Relaxed structures: Pm-3m CoGa(110) on P21/c NdS2(010)

6 cells of CoGa(110) on 1 of NdS2(010), with [1-10] along [001]; the film is strained by +0.2% and −4.8% in the plane and +2.2% along its normal. The learned potential PET-MAD placed the film on the substrate, for up to three pairs of terminations. DFT then relaxed up to 6 Å on each side of the interface, with the rest of the substrate held and the rest of the film rigid, and the same atoms of each slab alone.

The interface (36 Co, 36 Ga, 22 Nd and 44 S atoms), relaxed in r2SCAN+rVV10:
138
Lattice="8.0378 0 0 -0.0026 8.0987 0 0 0 48" pbc="T T F"
S 5.048 7.079 6.529
S 7.249 4.089 6.602
Nd 5.267 1.678 6.865
S 0.912 4.153 7.809
Nd 3.047 6.403 8.424
S 3.126 1.115 8.482
Nd 6.959 6.142 8.611
S 7.045 1.011 8.684
S 4.793 4.016 8.708
S 3.198 4.063 10.121
Nd 1.119 1.866 10.324
S 1.04 7.015 10.475
S 5.036 6.941 10.645
Nd 5.079 1.802 10.78
S 7.24 4.055 10.954
S 0.86 4.029 12.28
Nd 2.976 6.281 12.504
S 3.011 1.077 12.617
S 7.029 1.077 12.707
Nd 6.995 6.281 12.821
S 4.879 4.029 13.045
S 3.156 4.07 14.298
Nd 1.041 1.818 14.521
S 1.006 7.022 14.635
S 5.025 7.022 14.725
Nd 5.059 1.818 14.839
S 7.175 4.07 15.062
S 0.86 4.029 16.315
Nd 2.976 6.281 16.539
S 3.011 1.077 16.653
S 7.029 1.077 16.743
Nd 6.995 6.281 16.856
S 4.879 4.029 17.08
S 3.156 4.07 18.333
Nd 1.041 1.818 18.557
S 1.006 7.022 18.67
S 5.025 7.022 18.76
Nd 5.059 1.818 18.874
S 7.175 4.07 19.098
S 0.86 4.029 20.35
Nd 2.976 6.281 20.574
S 3.011 1.077 20.688
S 7.029 1.077 20.778
Nd 6.995 6.281 20.891
S 4.879 4.029 21.115
S 3.156 4.07 22.368
Nd 1.041 1.818 22.592
S 1.006 7.022 22.705
S 5.025 7.022 22.795
Nd 5.059 1.818 22.909
S 7.194 4.037 23.175
S 0.761 4.015 24.589
Nd 2.984 6.211 24.631
S 2.966 1.06 24.695
S 7.062 1.1 24.837
Nd 6.98 6.337 24.898
S 4.996 3.956 25.189
S 3.367 3.956 26.599
S 0.991 7.016 26.643
S 4.985 6.923 26.682
Nd 5 1.572 26.847
Nd 1.098 1.803 26.756
Nd 2.941 6.227 28.409
S 2.979 0.935 28.68
S 1.51 3.873 28.84
S 6.666 2.071 29.063
Ga 0.373 4.873 30.69
Ga 0.451 7.508 30.777
Co 2.464 0.764 30.886
Co 6.49 0.813 30.936
Ga 0.525 2.128 30.896
Ga 4.412 2.15 30.855
Co 6.455 3.404 30.922
Co 2.476 3.57 30.926
Ga 4.526 4.837 30.855
Ga 4.523 7.525 30.909
Co 6.49 6.193 31.039
Co 2.492 6.205 31.128
Ga 2.473 2.143 32.926
Co 0.484 0.774 32.984
Co 4.487 0.792 33
Ga 6.495 2.133 32.953
Co 0.455 3.496 32.971
Co 4.468 3.488 33.005
Ga 2.463 4.821 33
Ga 6.487 4.823 32.958
Co 0.464 6.173 32.996
Co 4.481 6.178 33.044
Ga 6.5 7.537 32.977
Ga 2.477 7.559 33.001
Co 2.471 0.799 35.03
Co 6.498 0.791 35.025
Ga 0.461 2.139 35.004
Ga 4.484 2.136 35.02
Co 2.469 3.476 35.03
Co 6.489 3.481 35.023
Ga 0.458 4.836 35.017
Ga 4.481 4.833 35.033
Co 2.471 6.185 35.039
Co 6.49 6.183 35.034
Ga 0.461 7.529 35.016
Ga 4.483 7.538 35.028
Co 0.462 0.786 37.056
Co 4.481 0.786 37.056
Ga 2.472 2.136 37.081
Ga 6.491 2.136 37.081
Co 0.462 3.486 37.056
Co 4.48 3.486 37.056
Ga 2.471 4.836 37.081
Ga 6.49 4.836 37.081
Co 0.461 6.185 37.056
Co 4.48 6.185 37.056
Ga 2.47 7.535 37.081
Ga 6.489 7.535 37.081
Co 2.467 0.785 39.079
Co 6.486 0.785 39.079
Ga 0.458 2.137 39.107
Ga 4.476 2.137 39.107
Co 2.466 3.485 39.079
Co 6.485 3.485 39.079
Ga 0.457 4.836 39.107
Ga 4.476 4.836 39.107
Co 2.465 6.185 39.079
Co 6.484 6.185 39.079
Ga 0.456 7.536 39.107
Ga 4.475 7.536 39.107
Co 0.455 0.787 41.032
Co 4.474 0.787 41.032
Co 0.455 3.487 41.032
Co 4.473 3.487 41.032
Co 0.454 6.187 41.032
Co 4.473 6.187 41.032
Ga 2.466 2.138 41.348
Ga 6.485 2.138 41.348
Ga 2.465 4.837 41.348
Ga 6.484 4.837 41.348
Ga 2.464 7.537 41.348
Ga 6.483 7.537 41.348

The strained slab of Pm-3m CoGa(110) alone (36 Co and 36 Ga atoms), relaxed in r2SCAN+rVV10:
72
Lattice="8.0378 0 0 -0.0026 8.0987 0 0 0 24" pbc="T T F"
Ga 0.466 2.155 6.708
Ga 4.483 2.156 6.705
Ga 0.464 4.855 6.707
Ga 4.483 4.855 6.704
Ga 0.463 7.555 6.705
Ga 4.482 7.555 6.705
Co 2.474 0.804 7.022
Co 6.492 0.807 7.022
Co 2.473 3.506 7.023
Co 6.491 3.504 7.022
Co 2.471 6.204 7.022
Co 6.49 6.205 7.022
Ga 2.476 2.155 8.948
Ga 2.475 4.855 8.949
Ga 6.494 4.854 8.948
Ga 2.474 7.553 8.949
Ga 6.493 7.554 8.948
Co 0.466 0.804 8.973
Co 4.485 0.803 8.973
Ga 6.494 2.155 8.95
Co 0.466 3.503 8.974
Co 4.485 3.503 8.974
Co 0.464 6.203 8.975
Co 4.484 6.203 8.973
Co 2.48 0.804 11.001
Co 6.498 0.804 11.001
Ga 0.47 2.154 10.97
Ga 4.488 2.154 10.97
Co 2.479 3.504 11.001
Co 6.497 3.504 11.001
Ga 0.469 4.854 10.97
Ga 4.488 4.854 10.97
Co 2.478 6.204 11
Co 6.496 6.204 11
Ga 0.468 7.554 10.97
Ga 4.487 7.553 10.969
Co 0.473 0.805 13.004
Co 4.492 0.805 13.004
Ga 2.483 2.155 13.029
Ga 6.502 2.155 13.029
Co 0.473 3.504 13.004
Co 4.492 3.504 13.004
Ga 2.482 4.854 13.029
Ga 6.501 4.854 13.029
Co 0.472 6.204 13.004
Co 4.491 6.204 13.004
Ga 2.481 7.554 13.029
Ga 6.5 7.554 13.029
Co 2.478 0.804 15.027
Co 6.497 0.804 15.027
Co 2.477 3.503 15.027
Co 6.496 3.503 15.027
Co 2.477 6.203 15.027
Co 6.495 6.203 15.027
Ga 0.469 2.155 15.055
Ga 4.487 2.155 15.055
Ga 0.468 4.855 15.055
Ga 4.487 4.855 15.055
Ga 0.467 7.554 15.055
Ga 4.486 7.554 15.055
Co 0.467 0.806 16.98
Co 4.486 0.806 16.98
Co 0.466 3.506 16.98
Co 4.485 3.506 16.98
Co 0.465 6.205 16.98
Co 4.484 6.205 16.98
Ga 2.477 2.156 17.296
Ga 6.496 2.156 17.296
Ga 2.476 4.856 17.296
Ga 6.495 4.856 17.296
Ga 2.475 7.555 17.296
Ga 6.494 7.555 17.296

The interface (36 Co, 36 Ga, 22 Nd and 44 S atoms), relaxed in r2SCAN+rVV10:
138
Lattice="8.0378 0 0 -0.0026 8.0987 0 0 0 50.4" pbc="T T F"
S 0.982 6.957 7.648
S 7.419 3.983 7.841
Nd 0.849 1.5 7.898
S 0.973 3.994 9.211
S 2.995 1.084 9.631
Nd 2.849 6.385 9.628
S 7.011 0.962 9.795
S 4.708 4.085 9.837
Nd 7.053 6.126 9.846
S 3.202 4.089 11.316
Nd 1.06 1.768 11.678
S 0.992 6.938 11.74
Nd 5.061 1.813 11.786
S 5.035 6.992 11.784
S 7.225 4.051 12.138
S 0.86 4.029 13.458
Nd 2.976 6.281 13.682
S 3.011 1.077 13.796
S 7.029 1.077 13.886
Nd 6.995 6.281 13.999
S 4.879 4.029 14.223
S 3.156 4.07 15.476
Nd 1.041 1.818 15.699
S 1.006 7.022 15.813
S 5.025 7.022 15.903
Nd 5.059 1.818 16.017
S 7.175 4.07 16.241
S 0.86 4.029 17.493
Nd 2.976 6.281 17.717
S 3.011 1.077 17.831
S 7.029 1.077 17.921
Nd 6.995 6.281 18.034
S 4.879 4.029 18.258
S 3.156 4.07 19.511
Nd 1.041 1.818 19.735
S 1.006 7.022 19.848
S 5.025 7.022 19.938
Nd 5.059 1.818 20.052
S 7.175 4.07 20.276
S 0.86 4.029 21.528
Nd 2.976 6.281 21.752
S 3.011 1.077 21.866
S 7.029 1.077 21.956
Nd 6.995 6.281 22.07
S 4.879 4.029 22.293
S 3.156 4.07 23.546
Nd 1.041 1.818 23.77
S 1.006 7.022 23.883
S 5.025 7.022 23.973
Nd 5.059 1.818 24.087
S 7.149 4.067 24.341
S 0.835 4.029 25.616
S 2.998 1.072 25.905
Nd 2.994 6.267 25.945
S 7.037 1.122 25.981
Nd 6.999 6.347 26.052
S 4.799 3.951 26.413
Nd 0.972 1.929 27.801
S 3.296 3.923 27.917
S 1.077 7.125 27.854
S 5.022 7.006 27.966
Nd 5.141 1.665 28.07
S 6.954 3.958 28.409
Nd 7.196 6.455 29.721
S 7.135 1.1 29.982
S 0.44 3.939 29.982
Ga 1.742 2.449 32.13
Ga 5.66 2.473 32.09
Co 7.75 3.841 32.136
Ga 1.704 7.855 32.076
Co 7.726 1.106 32.198
Ga 1.722 5.225 32.155
Ga 5.677 5.165 32.215
Ga 5.661 7.87 32.219
Co 3.691 1.106 32.396
Co 3.688 3.833 32.395
Co 3.697 6.533 32.413
Co 7.701 6.539 32.439
Ga 7.71 2.476 34.205
Co 1.653 1.119 34.326
Co 5.711 1.134 34.337
Ga 3.689 2.471 34.327
Co 1.668 3.82 34.322
Co 5.726 3.815 34.338
Ga 7.717 5.148 34.301
Ga 3.692 5.173 34.347
Ga 7.705 7.898 34.319
Co 1.675 6.527 34.37
Co 5.711 6.517 34.386
Ga 3.684 7.874 34.352
Ga 1.679 2.473 36.348
Co 3.689 1.128 36.379
Co 7.712 1.135 36.363
Ga 5.705 2.471 36.358
Co 3.693 3.817 36.376
Co 7.714 3.812 36.355
Ga 1.681 5.169 36.361
Ga 5.706 5.167 36.37
Co 3.693 6.521 36.394
Co 7.711 6.521 36.37
Ga 1.678 7.875 36.366
Ga 5.702 7.878 36.367
Co 1.684 1.123 38.398
Co 5.703 1.123 38.398
Ga 3.693 2.473 38.423
Ga 7.712 2.473 38.423
Co 1.683 3.822 38.398
Co 5.702 3.822 38.398
Ga 3.693 5.173 38.423
Ga 7.712 5.173 38.423
Co 1.683 6.522 38.398
Co 5.701 6.522 38.398
Ga 3.692 7.872 38.423
Ga 7.711 7.872 38.423
Co 3.689 1.122 40.422
Co 7.708 1.122 40.422
Ga 1.679 2.473 40.449
Ga 5.698 2.473 40.449
Co 3.688 3.822 40.422
Co 7.707 3.822 40.422
Ga 1.679 5.173 40.449
Ga 5.697 5.173 40.449
Co 3.687 6.521 40.422
Co 7.706 6.521 40.422
Ga 1.678 7.872 40.449
Ga 5.696 7.872 40.449
Co 1.677 1.124 42.375
Co 5.696 1.124 42.375
Co 1.677 3.824 42.375
Co 5.695 3.824 42.375
Co 1.676 6.523 42.375
Co 5.694 6.523 42.375
Ga 3.688 2.474 42.69
Ga 7.707 2.474 42.69
Ga 3.687 5.174 42.69
Ga 7.706 5.174 42.69
Ga 3.686 7.873 42.69
Ga 7.705 7.873 42.69
